Relaxed structures: Pnnm FeP2(010) on I4/mmm Ca4Sb2O(001)

5 cells of FeP2(010) on 3 of Ca4Sb2O(001), with [100] along [010]; the film is strained by +3.6% and −4.9% in the plane and +0.7% along its normal. The learned potential PET-MAD placed the film on the substrate, for up to three pairs of terminations. DFT then relaxed up to 6 Å on each side of the interface, with the rest of the substrate held and the rest of the film rigid, and the same atoms of each slab alone.

The interface (36 Ca, 40 Fe, 9 O, 80 P and 18 Sb atoms), relaxed in r2SCAN+rVV10:
183
Lattice="4.679 0 0 0 14.0369 0 0 0 60.48" pbc="T T F"
Ca 0 0 7.63
Ca 0 4.679 7.63
Ca 0 9.357 7.63
Sb 2.336 2.341 7.866
Sb 2.336 7.02 7.866
Sb 2.336 11.699 7.866
O 0 4.677 10.099
O 0 9.356 10.099
O 0 14.035 10.099
Ca 0.001 2.338 10.156
Ca 2.338 4.676 10.155
Ca 0.001 7.017 10.156
Ca 2.338 9.355 10.155
Ca 0.001 11.696 10.156
Ca 2.338 14.034 10.155
Sb 2.339 2.34 12.423
Sb 2.339 7.019 12.423
Sb 2.339 11.697 12.423
Ca 0 0 12.845
Ca 0 4.679 12.845
Ca 0 9.358 12.845
Ca 2.339 2.34 15.599
Ca 2.339 7.019 15.599
Ca 2.339 11.697 15.599
Sb 0 0 16.021
Sb 0 4.679 16.021
Sb 0 9.358 16.021
Ca 2.339 0 18.285
Ca 0 2.34 18.285
O 2.339 2.34 18.285
Ca 2.339 4.679 18.285
Ca 0 7.019 18.285
O 2.339 7.019 18.285
Ca 2.339 9.358 18.285
Ca 0 11.697 18.285
O 2.339 11.697 18.285
Sb 0 0 20.549
Sb 0 4.679 20.549
Sb 0 9.358 20.549
Ca 2.339 2.34 20.971
Ca 2.339 7.019 20.971
Ca 2.339 11.697 20.971
Ca 0 0 23.725
Ca 0 4.679 23.725
Ca 0 9.358 23.725
Sb 2.339 2.34 24.147
Sb 2.339 7.019 24.147
Sb 2.339 11.697 24.147
Ca 0 2.333 26.337
O 0.007 4.68 26.293
Ca 2.347 4.681 26.325
Ca 0 7.028 26.345
O 0.002 0.007 26.361
O 0.001 9.354 26.367
Ca 2.341 9.372 26.413
Ca 2.341 14.024 26.407
Ca 4.673 11.699 26.456
Sb 2.343 2.396 28.622
Sb 2.341 6.963 28.632
Ca 0.045 4.673 28.834
Sb 2.311 11.703 28.763
Ca 0.032 0.142 29.004
Ca 0.03 9.233 29.012
P 4.309 1.856 31.498
P 4.307 7.58 31.502
P 4.301 4.718 31.573
P 4.294 10.323 31.557
P 4.293 13.146 31.562
Fe 2.752 0.506 32.442
Fe 2.779 3.287 32.388
Fe 2.779 6.148 32.385
Fe 2.752 8.931 32.444
Fe 2.772 11.735 32.377
P 1.178 1.903 33.074
P 1.21 4.718 33.067
P 1.179 7.534 33.074
P 1.187 10.334 33.082
P 1.188 13.139 33.083
P 3.512 0.507 34.429
P 3.519 3.312 34.403
P 3.519 6.124 34.402
P 3.512 8.93 34.429
P 3.516 11.736 34.404
Fe 0.373 1.915 35.161
Fe 0.379 4.718 35.158
Fe 0.373 7.521 35.162
Fe 0.373 10.34 35.166
Fe 0.373 13.134 35.166
P 1.905 0.508 35.922
P 1.915 3.314 35.909
P 1.915 6.122 35.908
P 1.905 8.928 35.922
P 1.915 11.736 35.911
P 4.26 1.912 37.241
P 4.26 4.719 37.241
P 4.26 7.527 37.241
P 4.26 10.334 37.241
P 4.26 13.141 37.241
Fe 2.712 0.506 37.995
Fe 2.712 3.313 37.995
Fe 2.712 6.121 37.995
Fe 2.712 8.928 37.995
Fe 2.712 11.736 37.995
P 1.166 1.911 38.755
P 1.166 4.718 38.755
P 1.166 7.526 38.755
P 1.166 10.333 38.755
P 1.166 13.141 38.755
P 3.505 0.507 40.068
P 3.505 3.314 40.068
P 3.505 6.122 40.068
P 3.505 8.929 40.068
P 3.505 11.736 40.068
Fe 0.371 1.91 40.829
Fe 0.371 4.717 40.829
Fe 0.371 7.524 40.829
Fe 0.371 10.332 40.829
Fe 0.371 13.139 40.829
P 1.921 0.505 41.582
P 1.921 3.312 41.582
P 1.921 6.12 41.582
P 1.921 8.927 41.582
P 1.921 11.735 41.582
P 4.26 1.912 42.903
P 4.26 4.719 42.903
P 4.26 7.527 42.903
P 4.26 10.334 42.903
P 4.26 13.141 42.903
Fe 2.712 0.506 43.657
Fe 2.712 3.313 43.657
Fe 2.712 6.121 43.657
Fe 2.712 8.928 43.657
Fe 2.712 11.736 43.657
P 1.166 1.911 44.418
P 1.166 4.718 44.418
P 1.166 7.526 44.418
P 1.166 10.333 44.418
P 1.166 13.141 44.418
P 3.505 0.507 45.731
P 3.505 3.314 45.731
P 3.505 6.122 45.731
P 3.505 8.929 45.731
P 3.505 11.736 45.731
Fe 0.371 1.91 46.492
Fe 0.371 4.717 46.492
Fe 0.371 7.524 46.492
Fe 0.371 10.332 46.492
Fe 0.371 13.139 46.492
P 1.921 0.505 47.245
P 1.921 3.312 47.245
P 1.921 6.12 47.245
P 1.921 8.927 47.245
P 1.921 11.735 47.245
P 4.251 1.912 48.552
P 4.251 4.719 48.552
P 4.251 7.527 48.552
P 4.251 10.334 48.552
P 4.251 13.142 48.552
Fe 2.716 0.507 49.295
Fe 2.716 3.315 49.295
Fe 2.716 6.122 49.295
Fe 2.716 8.93 49.295
Fe 2.716 11.737 49.295
P 1.175 1.911 50.056
P 1.175 4.718 50.056
P 1.175 7.526 50.056
P 1.175 10.333 50.056
P 1.175 13.14 50.056
P 3.551 0.511 51.381
P 3.551 3.318 51.381
P 3.551 6.126 51.381
P 3.551 8.933 51.381
P 3.551 11.74 51.381
Fe 0.443 1.911 52.043
Fe 0.443 4.718 52.043
Fe 0.443 7.526 52.043
Fe 0.443 10.333 52.043
Fe 0.443 13.14 52.043
P 1.979 0.514 52.931
P 1.979 3.322 52.931
P 1.979 6.129 52.931
P 1.979 8.937 52.931
P 1.979 11.744 52.931

The strained slab of Pnnm FeP2(010) alone (40 Fe and 80 P atoms), relaxed in r2SCAN+rVV10:
120
Lattice="4.679 0 0 0 14.0369 0 0 0 34.56" pbc="T T F"
P 4.293 1.918 6.511
P 4.293 4.725 6.511
P 4.293 7.532 6.511
P 4.293 10.34 6.511
P 4.293 13.147 6.511
Fe 2.77 0.514 7.468
Fe 2.77 3.321 7.468
Fe 2.77 6.129 7.468
Fe 2.77 8.936 7.468
Fe 2.77 11.743 7.468
P 1.165 1.917 8.088
P 1.165 4.725 8.088
P 1.165 7.532 8.088
P 1.165 10.34 8.088
P 1.165 13.147 8.088
P 3.512 0.513 9.454
P 3.512 3.321 9.454
P 3.512 6.128 9.454
P 3.512 8.935 9.454
P 3.512 11.743 9.454
Fe 0.369 1.917 10.201
Fe 0.369 4.724 10.201
Fe 0.369 7.532 10.201
Fe 0.369 10.339 10.201
Fe 0.369 13.147 10.201
P 1.904 0.513 10.951
P 1.904 3.32 10.951
P 1.904 6.128 10.951
P 1.904 8.935 10.951
P 1.904 11.743 10.951
P 4.257 1.915 12.278
P 4.257 4.722 12.278
P 4.257 7.53 12.278
P 4.257 10.337 12.278
P 4.257 13.144 12.278
Fe 2.71 0.509 13.032
Fe 2.71 3.317 13.032
Fe 2.71 6.124 13.032
Fe 2.71 8.931 13.032
Fe 2.71 11.739 13.032
P 1.163 1.914 13.793
P 1.163 4.721 13.793
P 1.163 7.529 13.793
P 1.163 10.336 13.793
P 1.163 13.144 13.793
P 3.502 0.51 15.106
P 3.502 3.317 15.106
P 3.502 6.125 15.106
P 3.502 8.932 15.106
P 3.502 11.739 15.106
Fe 0.368 1.913 15.867
Fe 0.368 4.72 15.867
Fe 0.368 7.527 15.867
Fe 0.368 10.335 15.867
Fe 0.368 13.142 15.867
P 1.918 0.508 16.62
P 1.918 3.315 16.62
P 1.918 6.123 16.62
P 1.918 8.93 16.62
P 1.918 11.738 16.62
P 4.257 1.915 17.94
P 4.257 4.722 17.94
P 4.257 7.53 17.94
P 4.257 10.337 17.94
P 4.257 13.144 17.94
Fe 2.71 0.509 18.695
Fe 2.71 3.317 18.695
Fe 2.71 6.124 18.695
Fe 2.71 8.931 18.695
Fe 2.71 11.739 18.695
P 1.163 1.914 19.455
P 1.163 4.721 19.455
P 1.163 7.529 19.455
P 1.163 10.336 19.455
P 1.163 13.144 19.455
P 3.502 0.51 20.768
P 3.502 3.317 20.768
P 3.502 6.125 20.768
P 3.502 8.932 20.768
P 3.502 11.739 20.768
Fe 0.368 1.913 21.529
Fe 0.368 4.72 21.529
Fe 0.368 7.527 21.529
Fe 0.368 10.335 21.529
Fe 0.368 13.142 21.529
P 1.918 0.508 22.282
P 1.918 3.315 22.282
P 1.918 6.123 22.282
P 1.918 8.93 22.282
P 1.918 11.738 22.282
P 4.248 1.915 23.59
P 4.248 4.722 23.59
P 4.248 7.53 23.59
P 4.248 10.337 23.59
P 4.248 13.145 23.59
Fe 2.713 0.51 24.332
Fe 2.713 3.318 24.332
Fe 2.713 6.125 24.332
Fe 2.713 8.933 24.332
Fe 2.713 11.74 24.332
P 1.172 1.914 25.093
P 1.172 4.721 25.093
P 1.172 7.529 25.093
P 1.172 10.336 25.093
P 1.172 13.143 25.093
P 3.549 0.514 26.418
P 3.549 3.321 26.418
P 3.549 6.129 26.418
P 3.549 8.936 26.418
P 3.549 11.743 26.418
Fe 0.441 1.914 27.08
Fe 0.441 4.721 27.08
Fe 0.441 7.529 27.08
Fe 0.441 10.336 27.08
Fe 0.441 13.143 27.08
P 1.976 0.517 27.968
P 1.976 3.325 27.968
P 1.976 6.132 27.968
P 1.976 8.94 27.968
P 1.976 11.747 27.968
